Relaxed structures from a DFT study of Al at the Σ9 (114)[1-10] symmetric tilt grain boundary in fcc Ir

They can include metastable forms and reference structures, such as a clean host or a free molecule. Learned potentials proposed many of the starting structures, and made any amorphous part.

A periodic cell (AlIr199), relaxed in r2SCAN with the first 36 atoms held:
200
Lattice="10.8752 0 0 5.4376 11.5349 0 0 0 23.2829" pbc="T T T"
Ir 4.758 9.458 0.509
Ir 7.477 9.458 0.509
Ir 10.196 9.458 0.509
Ir 12.914 9.458 0.509
Ir 3.399 4.571 0.567
Ir 6.117 4.571 0.567
Ir 8.836 4.571 0.567
Ir 11.555 4.571 0.567
Ir 0.68 0.226 0.78
Ir 3.399 0.226 0.78
Ir 6.117 0.226 0.78
Ir 8.836 0.226 0.78
Ir 6.117 7.232 1.702
Ir 8.836 7.232 1.702
Ir 11.555 7.232 1.702
Ir 14.274 7.232 1.702
Ir 2.039 2.496 1.785
Ir 4.758 2.496 1.785
Ir 7.477 2.496 1.785
Ir 10.196 2.496 1.785
Ir 4.758 4.405 21.476
Ir 7.477 4.405 21.476
Ir 10.196 4.405 21.476
Ir 12.914 4.405 21.476
Ir 6.117 8.802 21.663
Ir 8.836 8.802 21.663
Ir 11.555 8.802 21.663
Ir 14.274 8.802 21.663
Ir 2.039 1.825 22.407
Ir 4.758 1.825 22.407
Ir 7.477 1.825 22.407
Ir 10.196 1.825 22.407
Ir 4.758 6.691 22.827
Ir 7.477 6.691 22.827
Ir 10.196 6.691 22.827
Ir 12.914 6.691 22.827
Ir 6.119 9.696 2.723
Ir 8.837 9.696 2.723
Ir 11.556 9.696 2.724
Ir 14.275 9.696 2.723
Ir 4.759 5.189 2.883
Ir 7.477 5.189 2.883
Ir 10.197 5.188 2.883
Ir 12.915 5.188 2.884
Ir 0.679 0.718 3.386
Ir 3.395 0.719 3.389
Ir 6.116 0.72 3.389
Ir 8.838 0.719 3.389
Ir 4.759 7.768 3.961
Ir 7.478 7.768 3.961
Ir 10.196 7.768 3.961
Ir 12.915 7.769 3.962
Ir 3.399 3.271 4.182
Ir 6.119 3.272 4.181
Ir 8.838 3.271 4.181
Ir 11.556 3.271 4.186
Ir 7.477 10.382 4.894
Ir 10.196 10.381 4.892
Ir 12.916 10.382 4.892
Ir 15.635 10.382 4.893
Ir 3.398 5.84 5.205
Ir 6.118 5.841 5.205
Ir 8.838 5.84 5.205
Ir 11.556 5.842 5.207
Ir 2.039 1.369 5.629
Ir 4.757 1.368 5.628
Ir 7.481 1.368 5.628
Ir 10.2 1.369 5.629
Ir 6.119 8.441 6.213
Ir 8.837 8.445 6.209
Ir 11.556 8.445 6.211
Ir 14.275 8.445 6.21
Ir 2.038 3.895 6.464
Ir 4.757 3.893 6.46
Ir 7.478 3.894 6.46
Ir 10.196 3.895 6.464
Ir 6.119 10.975 7.147
Ir 8.837 10.972 7.144
Ir 11.557 10.972 7.144
Ir 14.277 10.973 7.144
Ir 4.754 6.523 7.49
Ir 7.482 6.522 7.49
Ir 10.199 6.523 7.492
Ir 12.913 6.523 7.492
Ir 3.395 1.954 7.909
Ir 6.118 1.953 7.908
Ir 8.842 1.955 7.908
Ir 11.556 1.954 7.936
Ir 4.758 9.046 8.519
Ir 7.478 9.046 8.519
Ir 10.197 9.048 8.521
Ir 12.914 9.048 8.521
Ir 3.401 4.587 8.632
Ir 6.118 4.581 8.633
Ir 8.834 4.587 8.633
Ir 11.555 4.566 8.644
Ir 4.76 0.095 9.445
Ir 7.482 0.095 9.445
Ir 2.038 0.095 9.468
Ir 10.203 0.095 9.467
Ir 3.4 7.128 9.829
Ir 6.118 7.134 9.836
Ir 8.836 7.128 9.829
Ir 11.556 7.137 9.833
Ir 4.753 2.742 10.013
Ir 7.483 2.741 10.013
Ir 2.031 2.743 10.06
Ir 10.205 2.741 10.061
Ir 6.12 9.699 10.772
Ir 8.839 9.691 10.778
Ir 11.558 9.702 10.775
Ir 14.276 9.691 10.778
Ir 3.399 4.85 11.181
Ir 6.118 4.855 11.183
Ir 8.838 4.851 11.182
Ir 11.556 4.859 11.188
Al 11.557 1.958 12.079
Ir 3.46 2.057 12.136
Ir 6.118 2.055 12.144
Ir 8.775 2.061 12.136
Ir 4.76 6.971 12.208
Ir 7.476 6.97 12.209
Ir 10.196 6.965 12.206
Ir 12.915 6.963 12.207
Ir 7.478 11.279 12.427
Ir 10.192 11.286 12.424
Ir 12.923 11.285 12.425
Ir 15.637 11.281 12.426
Ir 2.038 4.324 13.332
Ir 4.755 4.298 13.338
Ir 7.481 4.298 13.339
Ir 10.199 4.322 13.331
Ir 11.556 9.024 13.444
Ir 6.118 9.06 13.419
Ir 8.848 9 13.479
Ir 14.264 8.999 13.48
Ir 2.016 1.841 14.299
Ir 10.218 1.841 14.3
Ir 4.751 1.84 14.364
Ir 7.484 1.84 14.364
Ir 6.118 6.339 14.524
Ir 11.556 6.342 14.526
Ir 3.408 6.358 14.527
Ir 8.828 6.357 14.527
Ir 7.478 10.821 15.029
Ir 10.196 10.819 15.027
Ir 12.916 10.819 15.028
Ir 15.634 10.821 15.029
Ir 3.395 3.763 15.587
Ir 6.118 3.761 15.594
Ir 8.84 3.763 15.587
Ir 11.555 3.755 15.577
Ir 4.756 8.264 15.817
Ir 7.479 8.264 15.816
Ir 10.199 8.262 15.826
Ir 12.911 8.263 15.825
Ir 0.68 1.162 16.504
Ir 3.396 1.157 16.519
Ir 6.117 1.153 16.532
Ir 8.839 1.158 16.52
Ir 4.758 5.688 16.844
Ir 7.478 5.688 16.844
Ir 10.197 5.688 16.842
Ir 12.913 5.688 16.842
Ir 6.118 10.169 17.261
Ir 8.832 10.169 17.266
Ir 11.556 10.164 17.262
Ir 14.279 10.169 17.265
Ir 2.039 3.092 17.841
Ir 4.758 3.094 17.848
Ir 7.478 3.094 17.848
Ir 10.196 3.092 17.842
Ir 6.118 7.636 18.097
Ir 8.836 7.638 18.102
Ir 11.555 7.636 18.103
Ir 14.273 7.638 18.101
Ir 2.034 0.564 18.772
Ir 4.75 0.564 18.764
Ir 7.484 0.564 18.765
Ir 10.201 0.564 18.771
Ir 3.398 5.013 19.128
Ir 6.117 5.016 19.128
Ir 8.837 5.013 19.128
Ir 11.555 5.013 19.126
Ir 4.758 9.576 19.542
Ir 7.476 9.576 19.542
Ir 10.195 9.579 19.544
Ir 12.915 9.579 19.543
Ir 3.396 2.49 20.157
Ir 6.116 2.489 20.157
Ir 8.836 2.49 20.157
Ir 11.554 2.489 20.156
Ir 4.757 6.953 20.279
Ir 7.476 6.953 20.279
Ir 10.195 6.953 20.279
Ir 12.914 6.953 20.279
Ir 6.118 11.437 21.082
Ir 8.835 11.439 21.074
Ir 11.555 11.44 21.068
Ir 14.275 11.439 21.073

A periodic cell (AlIr199), relaxed in r2SCAN with the first 36 atoms held:
200
Lattice="10.8752 0 0 5.4376 11.5349 0 0 0 23.2829" pbc="T T T"
Ir 4.758 9.458 0.509
Ir 7.477 9.458 0.509
Ir 10.196 9.458 0.509
Ir 12.914 9.458 0.509
Ir 3.399 4.571 0.567
Ir 6.117 4.571 0.567
Ir 8.836 4.571 0.567
Ir 11.555 4.571 0.567
Ir 0.68 0.226 0.78
Ir 3.399 0.226 0.78
Ir 6.117 0.226 0.78
Ir 8.836 0.226 0.78
Ir 6.117 7.232 1.702
Ir 8.836 7.232 1.702
Ir 11.555 7.232 1.702
Ir 14.274 7.232 1.702
Ir 2.039 2.496 1.785
Ir 4.758 2.496 1.785
Ir 7.477 2.496 1.785
Ir 10.196 2.496 1.785
Ir 4.758 4.405 21.476
Ir 7.477 4.405 21.476
Ir 10.196 4.405 21.476
Ir 12.914 4.405 21.476
Ir 6.117 8.802 21.663
Ir 8.836 8.802 21.663
Ir 11.555 8.802 21.663
Ir 14.274 8.802 21.663
Ir 2.039 1.825 22.407
Ir 4.758 1.825 22.407
Ir 7.477 1.825 22.407
Ir 10.196 1.825 22.407
Ir 4.758 6.691 22.827
Ir 7.477 6.691 22.827
Ir 10.196 6.691 22.827
Ir 12.914 6.691 22.827
Ir 6.119 9.699 2.719
Ir 8.836 9.699 2.719
Ir 11.551 9.697 2.725
Ir 14.28 9.698 2.725
Ir 4.759 5.191 2.881
Ir 7.478 5.196 2.884
Ir 10.197 5.192 2.882
Ir 12.916 5.193 2.881
Ir 0.679 0.72 3.388
Ir 3.399 0.719 3.389
Ir 6.121 0.722 3.38
Ir 8.832 0.722 3.38
Ir 4.763 7.771 3.96
Ir 7.478 7.775 3.965
Ir 10.192 7.77 3.96
Ir 12.915 7.771 3.96
Ir 3.4 3.274 4.18
Ir 6.122 3.275 4.175
Ir 8.835 3.275 4.174
Ir 11.557 3.274 4.18
Ir 7.478 10.384 4.895
Ir 10.202 10.381 4.877
Ir 12.916 10.385 4.888
Ir 15.629 10.381 4.877
Ir 6.114 5.84 5.206
Ir 8.841 5.841 5.207
Ir 3.4 5.851 5.203
Ir 11.555 5.851 5.202
Ir 2.041 1.373 5.632
Ir 4.761 1.371 5.62
Ir 7.479 1.373 5.625
Ir 10.198 1.371 5.62
Ir 6.12 8.454 6.213
Ir 8.836 8.454 6.213
Ir 11.555 8.451 6.207
Ir 14.276 8.451 6.207
Ir 2.039 3.906 6.457
Ir 4.758 3.903 6.454
Ir 7.477 3.906 6.458
Ir 10.195 3.903 6.454
Ir 11.551 10.985 7.13
Ir 14.281 10.985 7.13
Ir 6.128 10.988 7.15
Ir 8.829 10.989 7.15
Ir 4.763 6.537 7.497
Ir 7.478 6.528 7.496
Ir 10.193 6.537 7.497
Ir 12.916 6.529 7.489
Ir 3.408 1.974 7.891
Ir 6.116 1.964 7.904
Ir 8.839 1.964 7.904
Ir 11.547 1.974 7.892
Ir 4.764 9.062 8.517
Ir 7.478 9.071 8.52
Ir 10.192 9.062 8.517
Ir 12.915 9.06 8.515
Ir 3.399 4.588 8.629
Ir 6.115 4.581 8.631
Ir 8.839 4.581 8.631
Ir 11.555 4.588 8.629
Ir 4.751 0.086 9.423
Ir 10.209 0.086 9.423
Ir 7.48 0.107 9.453
Al 2.042 0.142 9.566
Ir 3.401 7.146 9.835
Ir 6.119 7.144 9.841
Ir 8.837 7.145 9.842
Ir 11.555 7.146 9.835
Ir 2.04 2.747 10.018
Ir 4.75 2.741 10.02
Ir 7.478 2.742 10.018
Ir 10.206 2.741 10.02
Ir 6.111 9.712 10.769
Ir 8.848 9.714 10.769
Ir 11.56 9.71 10.769
Ir 14.275 9.71 10.769
Ir 3.4 4.862 11.178
Ir 6.118 4.851 11.18
Ir 8.838 4.851 11.18
Ir 11.556 4.862 11.178
Ir 3.393 2.023 12.131
Ir 11.562 2.022 12.131
Ir 6.116 2.072 12.143
Ir 8.839 2.072 12.143
Ir 4.758 6.953 12.218
Ir 7.478 6.976 12.203
Ir 10.198 6.953 12.219
Ir 12.915 6.971 12.21
Ir 10.2 11.291 12.43
Ir 12.917 11.302 12.416
Ir 15.635 11.292 12.431
Ir 7.48 11.25 12.466
Ir 2.041 4.296 13.33
Ir 4.758 4.296 13.335
Ir 7.478 4.296 13.337
Ir 10.199 4.297 13.335
Ir 6.117 9.03 13.442
Ir 8.839 9.03 13.443
Ir 11.555 9.037 13.434
Ir 14.276 9.036 13.436
Ir 2.039 1.833 14.352
Ir 4.756 1.836 14.357
Ir 7.477 1.833 14.357
Ir 10.198 1.836 14.357
Ir 3.398 6.339 14.525
Ir 6.119 6.339 14.524
Ir 8.837 6.338 14.524
Ir 11.558 6.338 14.525
Ir 10.2 10.813 15.032
Ir 12.916 10.815 15.03
Ir 15.632 10.813 15.033
Ir 7.478 10.811 15.061
Ir 3.398 3.761 15.594
Ir 6.118 3.76 15.597
Ir 8.836 3.76 15.597
Ir 11.556 3.76 15.594
Ir 4.755 8.258 15.823
Ir 7.477 8.254 15.827
Ir 10.199 8.258 15.823
Ir 12.915 8.26 15.822
Ir 0.68 1.153 16.529
Ir 3.398 1.153 16.529
Ir 6.117 1.154 16.528
Ir 8.837 1.154 16.528
Ir 4.758 5.687 16.844
Ir 7.478 5.688 16.844
Ir 10.197 5.687 16.844
Ir 12.915 5.686 16.845
Ir 6.116 10.162 17.268
Ir 8.839 10.163 17.268
Ir 11.557 10.163 17.266
Ir 14.274 10.163 17.266
Ir 2.039 3.091 17.849
Ir 4.758 3.091 17.85
Ir 7.477 3.091 17.851
Ir 10.196 3.091 17.85
Ir 6.117 7.633 18.101
Ir 8.836 7.634 18.101
Ir 11.556 7.634 18.102
Ir 14.273 7.634 18.101
Ir 2.039 0.562 18.781
Ir 4.758 0.561 18.779
Ir 7.477 0.56 18.777
Ir 10.195 0.561 18.779
Ir 3.399 5.011 19.13
Ir 6.118 5.012 19.131
Ir 8.836 5.013 19.131
Ir 11.555 5.012 19.13
Ir 4.757 9.577 19.546
Ir 7.477 9.577 19.545
Ir 10.197 9.576 19.545
Ir 12.915 9.576 19.546
Ir 3.398 2.488 20.16
Ir 6.117 2.488 20.159
Ir 8.835 2.489 20.159
Ir 11.554 2.488 20.16
Ir 4.757 6.953 20.279
Ir 7.476 6.953 20.279
Ir 10.195 6.953 20.279
Ir 12.914 6.953 20.279
Ir 6.117 11.437 21.082
Ir 8.836 11.436 21.082
Ir 11.555 11.436 21.081
Ir 14.274 11.436 21.081

A periodic cell (AlIr199), relaxed in r2SCAN with the first 36 atoms held:
200
Lattice="10.8752 0 0 5.4376 11.5349 0 0 0 23.2829" pbc="T T T"
Ir 4.758 9.458 0.509
Ir 7.477 9.458 0.509
Ir 10.196 9.458 0.509
Ir 12.914 9.458 0.509
Ir 3.399 4.571 0.567
Ir 6.117 4.571 0.567
Ir 8.836 4.571 0.567
Ir 11.555 4.571 0.567
Ir 0.68 0.226 0.78
Ir 3.399 0.226 0.78
Ir 6.117 0.226 0.78
Ir 8.836 0.226 0.78
Ir 6.117 7.232 1.702
Ir 8.836 7.232 1.702
Ir 11.555 7.232 1.702
Ir 14.274 7.232 1.702
Ir 2.039 2.496 1.785
Ir 4.758 2.496 1.785
Ir 7.477 2.496 1.785
Ir 10.196 2.496 1.785
Ir 4.758 4.405 21.476
Ir 7.477 4.405 21.476
Ir 10.196 4.405 21.476
Ir 12.914 4.405 21.476
Ir 6.117 8.802 21.663
Ir 8.836 8.802 21.663
Ir 11.555 8.802 21.663
Ir 14.274 8.802 21.663
Ir 2.039 1.825 22.407
Ir 4.758 1.825 22.407
Ir 7.477 1.825 22.407
Ir 10.196 1.825 22.407
Ir 4.758 6.691 22.827
Ir 7.477 6.691 22.827
Ir 10.196 6.691 22.827
Ir 12.914 6.691 22.827
Ir 6.118 9.695 2.723
Ir 8.837 9.691 2.721
Ir 11.556 9.691 2.723
Ir 14.275 9.691 2.721
Ir 4.759 5.195 2.883
Ir 7.477 5.195 2.883
Ir 10.198 5.188 2.888
Ir 12.914 5.188 2.889
Ir 0.679 0.716 3.387
Ir 3.397 0.708 3.385
Ir 6.117 0.71 3.382
Ir 8.837 0.708 3.385
Ir 4.759 7.764 3.959
Ir 7.476 7.763 3.958
Ir 10.198 7.762 3.965
Ir 12.913 7.763 3.965
Ir 3.41 3.266 4.16
Ir 6.119 3.267 4.162
Ir 8.826 3.266 4.161
Ir 11.556 3.268 4.193
Ir 7.486 10.366 4.894
Ir 10.2 10.38 4.89
Ir 12.911 10.379 4.891
Ir 15.626 10.366 4.894
Ir 3.396 5.84 5.212
Ir 6.118 5.842 5.208
Ir 8.84 5.841 5.212
Ir 11.556 5.837 5.224
Ir 2.037 1.366 5.619
Ir 4.759 1.371 5.612
Ir 7.479 1.371 5.612
Ir 10.201 1.365 5.62
Ir 8.838 8.445 6.207
Ir 11.556 8.433 6.219
Ir 14.274 8.445 6.208
Ir 6.118 8.453 6.212
Ir 4.761 3.894 6.443
Ir 7.474 3.894 6.443
Ir 2.03 3.892 6.468
Ir 10.204 3.892 6.467
Ir 6.119 10.961 7.14
Ir 8.836 10.979 7.139
Ir 11.557 10.966 7.142
Ir 14.277 10.979 7.139
Ir 4.752 6.524 7.487
Ir 7.485 6.524 7.487
Ir 10.2 6.503 7.517
Ir 12.911 6.503 7.517
Ir 3.394 1.964 7.894
Ir 6.118 1.956 7.894
Ir 8.841 1.964 7.895
Ir 11.556 1.95 7.894
Ir 4.756 9.042 8.517
Ir 7.48 9.042 8.517
Ir 10.198 9.042 8.521
Ir 12.913 9.042 8.521
Ir 3.433 4.563 8.625
Ir 6.117 4.587 8.633
Ir 8.802 4.562 8.625
Al 11.555 4.608 8.655
Ir 2.037 0.107 9.447
Ir 4.757 0.104 9.438
Ir 7.483 0.104 9.438
Ir 10.203 0.107 9.447
Ir 3.398 7.129 9.835
Ir 6.118 7.139 9.837
Ir 8.838 7.129 9.835
Ir 11.556 7.162 9.854
Ir 4.756 2.728 10.016
Ir 7.479 2.728 10.016
Ir 2.045 2.77 9.994
Ir 10.19 2.769 9.994
Ir 6.12 9.715 10.766
Ir 8.839 9.712 10.766
Ir 11.557 9.729 10.763
Ir 14.276 9.711 10.766
Ir 3.395 4.849 11.177
Ir 6.118 4.849 11.183
Ir 8.841 4.85 11.177
Ir 11.555 4.87 11.156
Ir 11.555 2.157 12.134
Ir 3.398 2.105 12.151
Ir 6.118 2.112 12.152
Ir 8.837 2.104 12.152
Ir 4.757 6.969 12.208
Ir 7.478 6.969 12.208
Ir 10.199 6.955 12.217
Ir 12.912 6.954 12.216
Ir 7.475 11.332 12.404
Ir 10.198 11.326 12.412
Ir 12.916 11.325 12.412
Ir 15.638 11.332 12.403
Ir 2.042 4.3 13.346
Ir 4.76 4.315 13.342
Ir 7.476 4.314 13.342
Ir 10.194 4.3 13.346
Ir 6.118 9.05 13.431
Ir 11.555 9.045 13.42
Ir 8.835 9.051 13.428
Ir 14.276 9.051 13.428
Ir 2.033 1.831 14.354
Ir 4.753 1.841 14.354
Ir 7.481 1.84 14.354
Ir 10.201 1.831 14.354
Ir 11.556 6.348 14.524
Ir 3.398 6.354 14.524
Ir 6.118 6.354 14.525
Ir 8.837 6.353 14.523
Ir 7.477 10.82 15.023
Ir 10.197 10.822 15.022
Ir 12.915 10.822 15.022
Ir 15.634 10.82 15.023
Ir 3.396 3.766 15.595
Ir 6.117 3.768 15.598
Ir 8.838 3.766 15.595
Ir 11.555 3.763 15.599
Ir 4.758 8.27 15.821
Ir 7.477 8.27 15.82
Ir 10.196 8.269 15.818
Ir 12.914 8.269 15.819
Ir 0.679 1.156 16.529
Ir 3.399 1.159 16.529
Ir 6.117 1.158 16.524
Ir 8.835 1.159 16.529
Ir 4.757 5.691 16.845
Ir 7.478 5.692 16.845
Ir 10.197 5.693 16.845
Ir 12.913 5.693 16.845
Ir 6.118 10.168 17.263
Ir 8.837 10.169 17.262
Ir 11.556 10.17 17.261
Ir 14.274 10.169 17.262
Ir 4.758 3.095 17.848
Ir 7.477 3.095 17.848
Ir 2.039 3.094 17.851
Ir 10.195 3.094 17.851
Ir 6.117 7.638 18.098
Ir 8.836 7.64 18.097
Ir 11.554 7.641 18.098
Ir 14.273 7.64 18.097
Ir 2.039 0.563 18.778
Ir 4.758 0.565 18.777
Ir 7.477 0.565 18.777
Ir 10.195 0.563 18.778
Ir 3.399 5.014 19.131
Ir 6.117 5.014 19.132
Ir 8.836 5.014 19.131
Ir 11.555 5.014 19.131
Ir 4.758 9.579 19.543
Ir 7.477 9.578 19.543
Ir 10.196 9.579 19.543
Ir 12.914 9.579 19.543
Ir 3.398 2.49 20.159
Ir 6.117 2.49 20.161
Ir 8.835 2.49 20.159
Ir 11.554 2.49 20.157
Ir 4.757 6.956 20.276
Ir 7.476 6.956 20.276
Ir 10.194 6.955 20.277
Ir 12.914 6.955 20.277
Ir 6.117 11.438 21.081
Ir 8.836 11.437 21.08
Ir 11.555 11.437 21.078
Ir 14.273 11.438 21.08

A periodic cell (AlIr199), relaxed in r2SCAN with the first 36 atoms held:
200
Lattice="10.8752 0 0 5.4376 11.5349 0 0 0 23.2829" pbc="T T T"
Ir 4.758 9.458 0.509
Ir 7.477 9.458 0.509
Ir 10.196 9.458 0.509
Ir 12.914 9.458 0.509
Ir 3.399 4.571 0.567
Ir 6.117 4.571 0.567
Ir 8.836 4.571 0.567
Ir 11.555 4.571 0.567
Ir 0.68 0.226 0.78
Ir 3.399 0.226 0.78
Ir 6.117 0.226 0.78
Ir 8.836 0.226 0.78
Ir 6.117 7.232 1.702
Ir 8.836 7.232 1.702
Ir 11.555 7.232 1.702
Ir 14.274 7.232 1.702
Ir 2.039 2.496 1.785
Ir 4.758 2.496 1.785
Ir 7.477 2.496 1.785
Ir 10.196 2.496 1.785
Ir 4.758 4.405 21.476
Ir 7.477 4.405 21.476
Ir 10.196 4.405 21.476
Ir 12.914 4.405 21.476
Ir 6.117 8.802 21.663
Ir 8.836 8.802 21.663
Ir 11.555 8.802 21.663
Ir 14.274 8.802 21.663
Ir 2.039 1.825 22.407
Ir 4.758 1.825 22.407
Ir 7.477 1.825 22.407
Ir 10.196 1.825 22.407
Ir 4.758 6.691 22.827
Ir 7.477 6.691 22.827
Ir 10.196 6.691 22.827
Ir 12.914 6.691 22.827
Ir 6.118 9.694 2.723
Ir 8.838 9.694 2.723
Ir 11.555 9.694 2.724
Ir 14.275 9.694 2.723
Ir 4.759 5.186 2.883
Ir 7.478 5.185 2.881
Ir 10.197 5.186 2.882
Ir 12.916 5.186 2.882
Ir 0.68 0.717 3.387
Ir 3.397 0.717 3.388
Ir 6.116 0.717 3.389
Ir 8.835 0.717 3.389
Ir 4.758 7.765 3.96
Ir 7.478 7.766 3.962
Ir 10.196 7.765 3.96
Ir 12.915 7.766 3.96
Ir 3.4 3.269 4.184
Ir 6.119 3.269 4.185
Ir 8.838 3.269 4.184
Ir 11.557 3.269 4.184
Ir 7.478 10.378 4.893
Ir 10.196 10.377 4.893
Ir 12.916 10.378 4.891
Ir 15.635 10.378 4.893
Ir 3.399 5.838 5.205
Ir 6.119 5.838 5.204
Ir 8.836 5.837 5.204
Ir 11.556 5.838 5.204
Ir 2.041 1.365 5.629
Ir 4.759 1.365 5.629
Ir 7.479 1.365 5.629
Ir 10.198 1.366 5.628
Ir 6.118 8.438 6.21
Ir 8.838 8.438 6.21
Ir 11.556 8.44 6.211
Ir 14.275 8.44 6.211
Ir 2.039 3.892 6.464
Ir 4.757 3.892 6.463
Ir 7.477 3.893 6.464
Ir 10.197 3.892 6.463
Ir 6.119 10.969 7.142
Ir 8.838 10.969 7.142
Ir 11.557 10.969 7.142
Ir 14.275 10.969 7.142
Ir 4.759 6.514 7.49
Ir 7.478 6.511 7.493
Ir 10.196 6.515 7.49
Ir 12.915 6.516 7.487
Ir 3.396 1.952 7.917
Ir 6.115 1.952 7.915
Ir 8.84 1.952 7.915
Ir 11.559 1.952 7.917
Ir 4.759 9.04 8.519
Ir 7.478 9.036 8.519
Ir 10.196 9.04 8.519
Ir 12.915 9.042 8.518
Ir 3.396 4.574 8.642
Ir 6.111 4.567 8.64
Ir 8.844 4.567 8.641
Ir 11.559 4.574 8.642
Ir 2.042 0.089 9.449
Ir 4.761 0.086 9.448
Ir 7.48 0.091 9.447
Ir 10.199 0.087 9.447
Ir 3.401 7.118 9.827
Ir 6.118 7.117 9.829
Ir 8.838 7.116 9.829
Ir 11.555 7.117 9.827
Ir 4.754 2.733 10.039
Ir 7.477 2.734 10.028
Ir 10.201 2.732 10.039
Ir 2.04 2.727 10.051
Ir 6.117 9.686 10.762
Ir 8.842 9.685 10.761
Ir 11.56 9.691 10.771
Ir 14.275 9.691 10.772
Ir 6.118 4.844 11.191
Ir 8.837 4.844 11.191
Ir 3.396 4.853 11.193
Ir 11.56 4.852 11.193
Ir 3.393 2.043 12.192
Ir 11.561 2.045 12.193
Ir 6.109 2.058 12.151
Ir 8.845 2.06 12.151
Ir 4.755 6.971 12.206
Ir 7.477 6.973 12.203
Ir 10.2 6.971 12.206
Ir 12.914 7.026 12.176
Ir 7.479 11.288 12.416
Ir 10.195 11.294 12.419
Ir 12.917 11.305 12.413
Ir 15.638 11.294 12.42
Ir 2.04 4.265 13.348
Ir 4.752 4.295 13.348
Ir 7.478 4.306 13.346
Ir 10.204 4.295 13.347
Ir 6.119 9.043 13.422
Ir 8.837 9.044 13.423
Ir 11.557 9.043 13.446
Ir 14.274 9.041 13.448
Al 2.039 1.806 14.36
Ir 7.477 1.845 14.366
Ir 4.792 1.86 14.373
Ir 10.162 1.859 14.372
Ir 3.392 6.338 14.509
Ir 6.114 6.347 14.519
Ir 8.841 6.348 14.519
Ir 11.563 6.338 14.509
Ir 7.478 10.82 15.013
Ir 10.19 10.828 15.021
Ir 12.915 10.82 15.026
Ir 15.641 10.829 15.021
Ir 3.399 3.771 15.601
Ir 6.114 3.778 15.61
Ir 8.839 3.779 15.61
Ir 11.555 3.771 15.601
Ir 4.758 8.269 15.819
Ir 7.477 8.254 15.825
Ir 10.196 8.269 15.819
Ir 12.915 8.26 15.815
Ir 0.683 1.164 16.508
Ir 3.396 1.164 16.506
Ir 6.112 1.16 16.533
Ir 8.843 1.159 16.533
Ir 4.766 5.709 16.849
Ir 7.478 5.712 16.841
Ir 10.189 5.709 16.849
Ir 12.915 5.694 16.834
Ir 6.124 10.173 17.255
Ir 8.832 10.173 17.255
Ir 11.554 10.171 17.26
Ir 14.276 10.171 17.259
Ir 2.039 3.091 17.841
Ir 4.756 3.094 17.851
Ir 7.477 3.096 17.85
Ir 10.198 3.095 17.851
Ir 6.108 7.638 18.1
Ir 8.845 7.638 18.1
Ir 11.558 7.645 18.101
Ir 14.27 7.645 18.1
Ir 2.039 0.559 18.772
Ir 4.761 0.565 18.78
Ir 7.477 0.564 18.781
Ir 10.193 0.565 18.78
Ir 3.397 5.015 19.125
Ir 6.118 5.016 19.132
Ir 8.835 5.016 19.132
Ir 11.557 5.015 19.124
Ir 4.76 9.579 19.541
Ir 7.477 9.576 19.54
Ir 10.194 9.579 19.541
Ir 12.914 9.579 19.541
Ir 3.396 2.489 20.154
Ir 6.118 2.494 20.161
Ir 8.834 2.494 20.161
Ir 11.555 2.489 20.154
Ir 4.755 6.955 20.279
Ir 7.477 6.96 20.277
Ir 10.197 6.956 20.28
Ir 12.914 6.954 20.278
Ir 6.118 11.439 21.085
Ir 8.835 11.439 21.085
Ir 11.548 11.441 21.063
Ir 14.281 11.441 21.064
